Relaxed surfaces of NbAlPt (Cmcm)

Miller indices refer to the conventional cell with roughly a = 5.2 Å, b = 8.7 Å, c = 8.3 Å. A slab's termination, or an adsorbate's site, needn't be the most stable one. Unless it was free, the lattice is the bulk crystal's, which may come from another functional.

A (001) slab (16 Al, 16 Nb and 16 Pt atoms), relaxed in r2SCAN:
48
Lattice="5.1063 0 0 -0.2588 8.9888 0 0 0 31.2054" pbc="T T F"
Al 0.145 0.089 7.39
Nb 2.265 7.592 8.31
Nb 0.032 2.973 8.364
Al 3.739 5.31 9.304
Pt 3.885 0.8 9.401
Pt 2.598 3.066 9.409
Pt 1.174 5.279 9.378
Pt 4.89 7.482 9.38
Al 1.429 0.856 9.531
Nb -0.006 3.009 11.007
Nb 2.355 7.55 10.985
Al 2.443 4.531 11.47
Al 4.847 8.979 11.497
Nb 4.927 5.978 11.977
Nb 2.499 1.479 12.056
Al 1.097 3.707 13.535
Pt 3.718 3.725 13.535
Pt 2.36 6 13.547
Al 3.514 8.187 13.549
Pt 5.046 1.505 13.57
Pt 1.028 8.213 13.569
Nb 2.493 1.474 15.084
Nb 4.921 5.979 15.07
Al 2.432 4.495 15.592
Al 4.839 8.988 15.613
Nb -0.069 3.02 16.122
Nb 2.35 7.505 16.135
Pt 2.483 2.989 17.635
Pt 1.137 5.271 17.636
Al 1.327 0.787 17.67
Pt 3.812 0.769 17.67
Al 3.757 5.296 17.657
Pt -0.195 7.483 17.658
Nb -0.075 3.015 19.15
Nb 2.344 7.505 19.228
Al 2.424 4.505 19.708
Al 4.828 8.952 19.736
Nb 2.43 1.485 20.199
Nb 4.916 5.934 20.22
Al 0.995 3.639 21.674
Pt 4.932 1.429 21.796
Pt 3.645 3.695 21.804
Pt 2.381 6.001 21.826
Pt 0.991 8.204 21.827
Al 3.532 8.173 21.902
Nb 2.392 1.522 22.842
Nb -0.1 5.891 22.895
Al 2.279 4.405 23.815

A (001) slab (8 Al, 8 Nb and 8 Pt atoms), relaxed in r2SCAN with the first 8 atoms held:
24
Lattice="5.1063 0 0 -2.4237 4.4944 0 0 0 29.67" pbc="T T F"
Nb 0.073 3.004 13.032
Al 0 0 13.55
Nb 2.61 1.49 14.067
Pt 0.066 1.501 15.603
Al -1.083 3.694 15.603
Pt 1.392 3.724 15.603
Nb 2.61 1.49 17.138
Al 0 0 17.656
Al -1.106 3.708 7.242
Pt 0.092 1.478 7.569
Pt 1.425 3.712 7.569
Nb 2.652 1.465 8.766
Al -2.303 4.422 9.5
Nb 0.11 2.982 9.95
Pt 1.293 0.778 11.516
Al 3.763 0.802 11.459
Pt 2.612 2.988 11.516
Nb 0.077 3.002 18.187
Pt 1.301 0.753 19.725
Al 3.822 0.767 19.731
Pt 2.637 2.992 19.725
Nb 0.096 2.99 21.161
Al 5.081 0.015 22.009
Nb 2.534 1.535 22.033

A (130) slab (20 Al, 20 Nb and 20 Pt atoms), relaxed in r2SCAN:
60
Lattice="8.2127 0 0 0 8.9925 0 0 0 27.5233" pbc="T T F"
Al 6.16 5.09 7.458
Pt 6.16 1.419 7.61
Al 0.078 0.181 8.52
Al 4.028 0.181 8.52
Pt 6.16 7.677 8.531
Pt 2.053 1.863 8.89
Nb 4.526 3.073 8.857
Nb 7.793 3.073 8.857
Nb 0.26 6.235 8.908
Nb 3.846 6.235 8.908
Al 2.053 4.241 9.291
Pt 2.053 8.274 9.689
Al 6.16 0.822 10.035
Pt 6.16 5.401 9.95
Nb 0.482 1.588 11.234
Nb 3.624 1.588 11.234
Pt 6.16 3.07 11.236
Al 0.067 4.529 11.244
Al 4.039 4.529 11.244
Pt 2.053 6.105 11.178
Nb 4.612 7.558 11.235
Nb 7.707 7.558 11.235
Al 2.053 8.309 12.272
Pt 6.16 0.803 12.501
Pt 2.053 3.783 12.516
Al 6.16 5.33 12.567
Pt 2.053 1.499 13.725
Nb 0.525 6.014 13.746
Nb 3.581 6.014 13.746
Al 0 0 13.762
Al 4.106 0 13.762
Nb 4.632 2.978 13.777
Nb 7.687 2.978 13.777
Pt 6.16 7.493 13.798
Al 2.053 3.662 14.956
Pt 6.16 5.209 15.008
Pt 2.053 8.19 15.022
Al 6.16 0.684 15.251
Nb 0.506 1.434 16.288
Nb 3.601 1.434 16.288
Pt 6.16 2.887 16.345
Al 4.173 4.464 16.28
Al 8.146 4.464 16.28
Pt 2.053 5.922 16.287
Nb 4.588 7.404 16.289
Nb 7.731 7.404 16.289
Al 2.053 8.171 17.488
Pt 2.053 3.591 17.573
Pt 6.16 0.719 17.834
Al 6.16 4.751 18.232
Nb 4.366 2.758 18.615
Nb 7.953 2.758 18.615
Pt 6.16 7.13 18.633
Nb 0.419 5.92 18.667
Nb 3.687 5.92 18.667
Pt 2.053 1.315 18.992
Al 4.185 8.811 19.004
Al 8.134 8.811 19.004
Pt 2.053 7.574 19.913
Al 2.053 3.903 20.066

A (111) slab (12 Al, 12 Nb and 12 Pt atoms), relaxed in r2SCAN with the first 12 atoms held:
36
Lattice="5.1063 0 0 2.4237 9.362 0 0 0 25.9647" pbc="T T F"
Nb 5.033 4.59 11.333
Pt 3.714 7.191 11.935
Al 6.189 7.177 11.962
Al 0 0 12.245
Al 1.341 2.185 12.529
Pt 3.816 2.171 12.555
Nb 2.497 4.772 13.158
Nb 5.033 9.101 13.801
Pt 5.041 6.124 13.885
Al 5.106 3.602 14.217
Pt 5.172 1.08 14.548
Nb 2.497 7.466 14.632
Nb 2.14 6.801 7.803
Al 3.589 9.24 7.871
Pt 3.613 0.001 8.025
Al 2.326 2.163 8.283
Al 3.873 4.349 8.536
Pt 1.213 4.463 8.536
Nb 4.92 6.9 9.279
Nb 4.985 1.764 9.843
Pt 2.41 8.294 9.92
Al 2.463 5.666 10.376
Pt 2.499 3.175 10.561
Nb 2.525 0.204 10.736
Nb 2.607 2.476 15.245
Al 3.688 5.032 15.835
Pt 6.347 5.055 15.932
Al 5.069 7.282 16.044
Al 3.93 0.127 16.502
Pt 1.315 0.063 16.675
Nb 5.095 2.689 16.955
Nb 2.635 7.05 17.553
Al 2.531 1.74 18.044
Pt 2.713 4.149 17.991
Nb 5.141 5.258 18.294
Pt 5.314 7.899 18.384

A (113) slab (20 Al, 20 Nb and 20 Pt atoms), relaxed in r2SCAN with the first 24 atoms held:
60
Lattice="5.1063 0 0 2.1649 15.7875 0 0 0 25.8304" pbc="T T F"
Pt 4.782 12.163 11.034
Al 0 0 11.23
Pt 2.489 3.624 11.426
Nb 4.92 7.517 12.066
Al 3.506 10.197 12.231
Pt 6.138 10.223 12.215
Al 2.424 5.975 12.399
Nb 2.238 12.952 12.351
Nb 4.774 14.784 12.447
Pt 3.816 1.726 12.583
Al 1.341 1.752 12.567
Nb 5.033 4.433 12.732
Pt 2.358 8.325 13.372
Al 4.847 11.949 13.568
Pt 2.23 15.573 13.764
Nb 2.497 3.678 14.404
Al 1.083 6.359 14.569
Pt 3.714 6.385 14.553
Al 5.106 2.136 14.737
Nb 4.92 9.114 14.689
Nb 2.351 10.946 14.785
Pt 3.557 13.675 14.921
Al 6.188 13.701 14.905
Nb 2.61 0.594 15.07
Al 1.08 2.016 7.438
Pt 3.586 2.185 7.612
Al 2.158 13.482 7.665
Nb 4.722 15.253 7.743
Al 6.166 9.45 7.777
Nb 4.915 4.607 7.926
Pt 3.547 9.567 7.986
Nb 2.446 6.832 8.122
Nb 4.691 12.046 8.25
Pt 5.029 0.157 8.583
Pt 4.975 7.43 8.829
Al 2.369 3.87 8.855
Nb 2.229 11.345 9.655
Al 5.99 13.988 9.924
Pt 3.446 14.068 9.904
Nb 2.515 0.909 10.034
Nb 5.028 2.896 10.069
Al 4.929 9.718 10.086
Pt 1.141 5.607 10.263
Al 3.798 5.586 10.265
Nb 2.413 8.226 10.382
Pt 5.067 4.447 15.616
Al 2.477 8.177 15.828
Pt 4.901 11.666 16.18
Nb 2.313 15.748 16.715
Nb 2.521 5.294 16.884
Pt 1.231 2.509 16.973
Al 3.731 2.685 17.07
Nb 5.044 7.199 17.053
Nb 2.266 12.331 17.06
Al 4.761 13.928 17.217
Pt 6.376 9.726 17.291
Al 3.812 9.827 17.473
Pt 2.792 0.444 17.755
Al 5.196 4.641 18.134
Pt 2.675 7.537 18.198

A (112) slab (16 Al, 16 Nb and 16 Pt atoms), relaxed in r2SCAN:
48
Lattice="5.1063 0 0 -0.2588 12.1756 0 0 0 26.6494" pbc="T T F"
Al 3.521 10.145 7.654
Nb 2.575 0.545 7.796
Pt 0.916 10.316 7.808
Pt 2.264 3.752 8.438
Nb -0.106 7.728 8.452
Al 2.488 6.129 8.58
Al 4.817 12.115 8.818
Pt 2.375 8.551 9.174
Nb 4.897 4.54 9.439
Pt 3.882 2.022 9.673
Al 1.365 1.922 9.823
Nb 2.347 11.447 10.111
Nb -0.163 9.504 10.448
Al 1.136 6.791 10.83
Pt 3.699 6.862 10.786
Pt 0.046 0.28 11.301
Nb 2.561 4.187 11.268
Al 2.42 8.833 11.772
Al 0.015 2.748 11.862
Pt -0.067 5.262 12.322
Nb 2.616 1.341 12.412
Al 3.751 10.82 12.746
Pt 1.13 10.803 12.783
Nb -0.089 8.116 13.155
Nb 2.512 6.281 13.495
Pt 1.294 3.595 13.867
Al 3.779 3.578 13.904
Nb 0.066 0.881 14.238
Pt 2.491 9.135 14.327
Al 2.409 11.649 14.787
Al 0.004 5.565 14.877
Pt 2.636 1.942 15.348
Nb -0.137 10.21 15.382
Al 1.288 7.607 15.819
Pt 3.831 7.535 15.864
Nb 2.587 4.893 16.201
Nb 0.077 2.95 16.538
Al 1.318 0.299 16.827
Pt 3.907 0.2 16.977
Nb 2.633 9.857 17.211
Pt 0.048 5.846 17.476
Al 2.713 2.283 17.832
Al -0.064 8.268 18.069
Nb 2.53 6.669 18.197
Pt 0.16 10.645 18.211
Pt 1.508 4.081 18.841
Nb 0.107 1.676 18.853
Al 4.009 4.252 18.995

A (010) slab (12 Al, 12 Nb and 12 Pt atoms), relaxed in r2SCAN:
36
Lattice="5.2341 0 0 0 8.2127 0 0 0 26.6727" pbc="T T F"
Al 0 2.053 7.183
Nb 2.617 0.392 7.826
Nb 2.617 3.715 7.826
Pt 1.325 6.16 8.31
Pt 3.909 6.16 8.31
Al 0 0.024 8.904
Al 0 4.083 8.904
Pt 1.317 2.053 9.651
Pt 3.917 2.053 9.651
Nb 2.617 4.574 10.401
Nb 2.617 7.745 10.401
Al 0 6.16 10.521
Al 2.617 2.053 11.776
Nb 0 0.528 11.907
Nb 0 3.579 11.907
Pt 1.298 6.16 12.607
Pt 3.937 6.16 12.607
Al 2.617 0 13.336
Al 2.617 4.106 13.336
Pt 1.298 2.053 14.066
Pt 3.937 2.053 14.066
Nb 0 4.634 14.766
Nb 0 7.685 14.766
Al 2.617 6.16 14.897
Al 0 2.053 16.152
Nb 2.617 0.468 16.272
Nb 2.617 3.638 16.272
Pt 1.317 6.16 17.022
Pt 3.917 6.16 17.022
Al 0 4.13 17.768
Al 0 8.189 17.768
Pt 1.325 2.053 18.363
Pt 3.909 2.053 18.363
Nb 2.617 4.498 18.847
Nb 2.617 7.821 18.847
Al 0 6.16 19.49

A (110) slab (12 Al, 12 Nb and 12 Pt atoms), relaxed in r2SCAN:
36
Lattice="5.1063 0 0 0 8.2127 0 0 0 26.7713" pbc="T T F"
Pt 2.08 6.16 7.461
Nb 5.078 4.537 7.73
Nb 5.078 7.782 7.73
Al 3.658 2.053 7.877
Pt 1.009 2.053 8.087
Al 2.493 0.009 8.951
Al 2.493 4.098 8.951
Pt 3.755 6.16 9.628
Al 1.168 6.16 9.825
Nb 5.046 0.509 10.327
Nb 5.046 3.598 10.327
Pt 2.517 2.053 10.354
Pt 5.014 6.16 11.905
Nb 2.528 4.651 11.973
Nb 2.528 7.668 11.973
Al 1.341 2.053 12.531
Pt 3.833 2.053 12.588
Al 0 0 13.386
Al 0 4.106 13.386
Pt 1.273 6.16 14.183
Al 3.765 6.16 14.241
Nb 2.578 0.545 14.799
Nb 2.578 3.561 14.799
Pt 0.092 2.053 14.866
Nb 0.06 4.615 16.444
Pt 2.59 6.16 16.417
Nb 0.06 7.704 16.444
Al 3.938 2.053 16.947
Pt 1.351 2.053 17.143
Al 2.613 4.115 17.821
Al 2.613 8.204 17.821
Pt 4.097 6.16 18.684
Al 1.448 6.16 18.895
Nb 0.029 0.431 19.042
Nb 0.029 3.676 19.042
Pt 3.026 2.053 19.31

A (021) slab (24 Al, 24 Nb and 24 Pt atoms), relaxed in r2SCAN with the first 28 atoms held:
72
Lattice="9.6707 0 0 2.8329 10.0776 0 0 0 26.4073" pbc="T T F"
Nb 6.662 3.564 11.282
Al 3.868 4.35 11.258
Nb 8.078 8.603 11.282
Al 5.285 9.388 11.258
Al 0 0 11.669
Al 1.416 5.039 11.669
Al 7.219 0.689 12.079
Nb 4.425 1.474 12.056
Al 8.635 5.728 12.079
Nb 5.842 6.513 12.056
Nb 9.269 2.831 12.728
Nb 10.686 7.87 12.728
Pt 1.778 0.874 13.265
Pt 2.479 3.366 13.265
Pt 3.195 5.913 13.265
Pt 3.895 8.405 13.265
Al 4.904 4.059 13.603
Al 6.32 9.097 13.603
Pt 6.613 2.204 13.941
Pt 7.329 4.751 13.941
Pt 8.029 7.243 13.941
Pt 8.745 9.79 13.941
Nb 8.792 0.247 14.477
Nb 10.209 5.286 14.477
Nb 3.965 1.604 15.149
Al 1.172 2.389 15.126
Nb 5.382 6.643 15.149
Al 2.588 7.428 15.126
Al 5.225 1.268 7.388
Nb 7.765 0.508 7.7
Al 2.549 1.986 7.92
Al 9.728 2.506 7.985
Al 4.07 7.043 7.979
Al 11.299 7.87 8.019
Nb 6.992 3.324 8.54
Nb 8.516 8.668 8.532
Nb 2.338 4.893 9.008
Nb 3.726 9.821 8.964
Pt 3.706 0.305 9.31
Pt 4.384 2.882 9.292
Pt 5.173 5.341 9.372
Pt 5.895 7.878 9.376
Al 7.578 6.033 9.66
Al 6.081 1.028 9.857
Pt 9.336 4.162 9.922
Pt 10.025 6.71 9.94
Pt 8.62 1.678 10.117
Pt 10.732 9.194 10.127
Nb 1.7 2.22 10.664
Nb 3.085 7.269 10.67
Al 8.387 3.001 15.468
Al 9.824 8.183 15.485
Al 5.983 3.758 15.861
Al 7.346 8.814 15.902
Nb 4.597 9.575 15.911
Nb 3.168 4.548 16.091
Nb 6.561 0.86 16.57
Nb 7.995 5.944 16.641
Pt 10.018 4.015 17.001
Pt 10.732 6.465 17.002
Pt 9.502 1.41 17.249
Pt 11.616 8.948 17.274
Al 3.615 7.008 17.542
Al 2.229 2.244 17.562
Pt 4.724 2.74 17.658
Pt 5.504 5.276 17.674
Pt 3.913 0.289 17.754
Pt 6.068 7.794 17.763
Nb 7.464 3.205 18.087
Nb 8.858 8.501 18.088
Nb 4.244 9.678 18.492
Al 7.87 0.5 18.958

A (131) slab (20 Al, 20 Nb and 20 Pt atoms), relaxed in r2SCAN with the first 24 atoms held:
60
Lattice="8.9925 0 0 4.4228 8.6001 0 0 0 26.5183" pbc="T T F"
Al 5.184 3.123 10.983
Pt 9.653 3.099 11.059
Pt 10.348 7.39 11.088
Nb 1.418 0.259 11.536
Al 4.423 0.757 11.676
Nb 7.428 1.256 11.817
Pt 2.92 2.725 12.264
Pt 3.616 7.016 12.294
Al 8.084 6.992 12.369
Nb 7.428 4.188 12.728
Al 4.423 4.679 12.895
Nb 10.41 5.169 13.061
Al 9.754 2.365 13.421
Pt 5.23 2.342 13.496
Pt 5.925 6.633 13.525
Nb 10.41 8.102 13.973
Al 0 0 14.113
Nb 3.005 0.498 14.254
Pt 7.49 1.967 14.701
Pt 8.185 6.258 14.731
Al 3.661 6.235 14.806
Nb 3.005 3.431 15.165
Al 8.992 3.921 15.332
Nb 5.987 4.412 15.499
Al 8.205 8.499 7.49
Pt 2.6 4.406 7.675
Pt 11.978 8.413 7.653
Al 4.404 6.203 7.819
Nb 7.25 5.791 8.241
Nb 10.244 6.562 8.319
Al 9.385 3.885 8.363
Pt 5.79 8.187 8.496
Pt 4.963 3.832 8.624
Nb 5.818 1.14 9.181
Al 8.876 1.457 9.273
Nb 2.859 1.908 9.427
Pt 7.335 3.43 9.697
Al 12.579 7.677 9.94
Pt 8.015 7.797 9.873
Nb 2.882 4.885 10.261
Al 8.884 5.385 10.53
Nb 5.851 5.926 10.616
Pt 0.83 1.542 15.947
Al 5.258 1.652 15.854
Pt 10.511 5.879 15.956
Nb 6.016 7.436 16.396
Al 8.939 7.827 16.502
Nb 11.976 8.271 16.618
Pt 3.061 1.261 17.342
Pt 3.749 5.406 17.252
Nb 7.466 2.731 17.488
Nb 10.687 3.565 17.601
Al 8.585 5.362 17.644
Al 4.625 3.2 17.986
Pt 5.597 0.841 18.24
Pt 6.246 5.166 18.191
Al 0.648 0.899 18.384
Nb 10.732 6.988 18.575
Nb 7.297 7.585 18.771
Al 4.568 6.986 18.98

A (101) slab (20 Al, 20 Nb and 20 Pt atoms), relaxed in r2SCAN:
60
Lattice="8.7693 0 0 0 9.7388 0 0 0 25.8147" pbc="T T F"
Al 7.185 7.8 7.573
Al 8.642 0.054 8.373
Al 4.588 4.799 8.385
Pt 4.989 7.394 8.45
Pt 3.669 2.536 8.494
Pt 8.105 2.689 8.537
Nb 1.51 4.293 8.483
Pt 0.697 7.429 8.456
Nb 2.955 9.131 8.481
Nb 5.854 0.365 8.949
Nb 7.376 5.269 8.956
Al 1.546 1.657 9.577
Al 2.84 6.497 9.573
Nb 5.861 2.944 10.435
Nb 7.256 7.835 10.487
Pt 3.678 0.998 10.654
Pt 8.06 0.977 10.684
Pt 5.073 5.825 10.678
Pt 0.715 5.902 10.662
Al 0.013 3.389 10.804
Al 4.392 8.25 10.781
Nb 2.887 3.867 10.932
Nb 1.479 8.736 10.931
Al 5.95 0.305 11.835
Al 7.198 5.187 11.824
Nb 1.493 1.592 12.63
Nb 2.907 6.476 12.635
Al 4.385 2.056 12.907
Pt 0.704 4.492 12.916
Pt 5.104 4.486 12.895
Al 0 6.926 12.907
Pt 3.666 9.365 12.919
Pt 8.066 9.36 12.899
Nb 7.276 2.52 13.185
Nb 5.862 7.375 13.18
Al 2.819 3.807 13.98
Al 1.571 8.665 13.991
Nb 5.882 0.246 14.883
Nb 7.29 5.116 14.883
Al 8.757 0.724 15.011
Al 4.377 5.602 15.033
Pt 0.709 3.136 15.131
Pt 3.697 8.026 15.137
Pt 5.092 3.114 15.161
Pt 8.055 7.949 15.152
Nb 1.513 6.017 15.328
Nb 2.909 1.169 15.38
Al 7.223 2.455 16.238
Al 5.929 7.354 16.242
Nb 2.916 3.748 16.865
Nb 1.393 8.583 16.859
Pt 0.665 1.423 17.278
Pt 5.1 1.577 17.32
Nb 5.814 4.721 17.333
Nb 7.259 9.559 17.332
Al 0.127 4.059 17.442
Pt 8.073 6.422 17.359
Pt 3.781 6.458 17.365
Al 4.182 9.053 17.43
Al 1.585 6.052 18.242

A (011) slab (32 Al, 32 Nb and 32 Pt atoms), relaxed in r2SCAN:
96
Lattice="10.4682 0 0 0 12.0145 0 0 0 26.7687" pbc="T T F"
Al 7.85 2.898 7.456
Al 0.02 9.077 7.554
Al 2.597 5.771 7.92
Al 7.863 5.913 7.858
Nb 10.341 1.702 8.278
Nb 5.348 1.762 8.276
Pt 9.15 11.096 8.514
Pt 1.337 11.171 8.534
Pt 6.584 11.219 8.594
Pt 3.886 11.37 8.607
Nb 2.505 8.449 8.867
Nb 7.94 8.507 8.869
Nb 0.01 6.682 9.127
Pt 6.52 4.102 9.226
Pt 9.187 4.129 9.209
Nb 5.229 6.526 9.239
Pt 3.92 3.939 9.254
Pt 1.318 3.973 9.267
Al 5.192 9.369 9.528
Nb 7.905 1.339 9.739
Nb 2.533 1.48 9.748
Al 0.009 9.474 10.038
Al 2.596 5.929 10.431
Al 7.874 5.974 10.422
Al 5.261 11.917 10.536
Al 10.457 12.001 10.491
Al 5.292 2.533 10.837
Al 10.403 2.577 10.84
Nb 2.602 10.502 10.99
Nb 7.891 10.501 11.04
Pt 3.946 7.971 11.335
Pt 6.513 7.98 11.323
Pt 1.293 7.878 11.439
Pt 9.175 7.883 11.441
Nb 5.234 5.259 11.725
Nb 0.005 5.268 11.755
Nb 2.618 3.492 11.939
Nb 7.853 3.531 11.908
Pt 1.325 0.909 12.375
Pt 3.904 0.889 12.361
Pt 6.569 0.882 12.403
Pt 9.142 0.918 12.415
Nb 5.237 10.126 12.693
Nb 0.003 10.242 12.772
Al 2.646 6.281 12.962
Al 7.834 6.265 12.976
Al 0.007 2.817 13.391
Al 5.241 2.797 13.378
Al 2.613 8.823 13.38
Al 7.847 8.805 13.389
Al 7.881 11.347 13.807
Al 2.6 11.363 13.793
Nb 5.237 7.387 13.996
Nb 0.003 7.502 14.075
Pt 1.335 4.732 14.366
Pt 3.908 4.696 14.353
Pt 6.559 4.705 14.393
Pt 9.138 4.725 14.408
Nb 7.852 2.122 14.829
Nb 2.619 2.083 14.861
Nb 5.239 0.346 15.013
Nb -0.001 0.355 15.044
Pt 3.941 9.746 15.328
Pt 6.527 9.751 15.33
Pt 1.278 9.648 15.446
Pt 9.18 9.658 15.433
Nb 2.657 7.127 15.729
Nb 7.836 7.126 15.779
Al 5.169 3.037 15.929
Al 0.058 3.081 15.931
Al 0.027 5.712 16.233
Al 5.223 5.627 16.278
Al 2.64 11.654 16.346
Al 7.83 11.699 16.338
Al 5.243 8.154 16.73
Nb 7.767 4.134 17.021
Nb 2.671 4.275 17.03
Al 10.426 8.259 17.241
Pt 1.286 1.512 17.543
Pt 6.552 1.64 17.502
Pt 9.154 1.675 17.515
Nb 10.463 11.103 17.53
Pt 3.953 1.485 17.559
Nb 5.244 10.946 17.641
Nb 2.706 9.121 17.899
Nb 7.739 9.18 17.902
Pt 9.12 6.258 18.162
Pt 1.35 6.409 18.175
Pt 6.571 6.457 18.235
Pt 3.916 6.533 18.255
Nb 0.114 3.852 18.493
Nb 5.107 3.912 18.491
Al 7.831 11.858 18.849
Al 2.629 11.715 18.911
Al 5.254 8.551 19.214
Al 2.616 2.716 19.313

A (100) slab (16 Al, 16 Nb and 16 Pt atoms), relaxed in r2SCAN:
48
Lattice="8.2127 0 0 0 8.7693 0 0 0 25.2765" pbc="T T F"
Pt 6.16 3.343 7.502
Pt 6.16 8.367 7.527
Al 6.16 5.919 8.475
Al 4.118 4.342 8.712
Al 8.201 4.342 8.712
Al 2.053 2.751 8.836
Nb 4.7 1.499 9.034
Nb 7.619 1.499 9.034
Nb 0.362 7.293 9.046
Nb 3.745 7.293 9.046
Pt 2.053 0.562 9.83
Pt 2.053 5.152 9.824
Pt 6.16 3.72 10.115
Pt 6.16 7.996 10.078
Nb 0.556 2.877 11.281
Nb 3.551 2.877 11.281
Nb 4.627 5.874 11.257
Nb 7.692 5.874 11.257
Al 0.002 0.002 11.445
Al 4.104 0.002 11.445
Al 2.053 7.179 11.37
Al 6.16 1.582 11.459
Pt 2.053 5.065 12.543
Pt 2.053 0.685 12.594
Pt 6.16 3.7 12.682
Pt 6.16 8.089 12.734
Al 2.053 2.803 13.818
Al 4.108 4.382 13.832
Al 8.211 4.382 13.832
Al 6.16 5.975 13.906
Nb 4.662 1.508 13.995
Nb 7.657 1.508 13.995
Nb 0.521 7.28 14.019
Nb 3.585 7.28 14.019
Pt 2.053 0.664 15.162
Pt 2.053 5.158 15.198
Pt 6.16 3.823 15.447
Pt 6.16 8.002 15.452
Nb 0.594 2.885 16.243
Nb 3.513 2.885 16.243
Nb 4.468 5.861 16.23
Nb 7.851 5.861 16.23
Al 6.16 1.633 16.441
Al 0.012 0.043 16.565
Al 4.094 0.043 16.565
Al 2.053 7.234 16.801
Pt 2.053 4.787 17.75
Pt 2.053 1.041 17.775
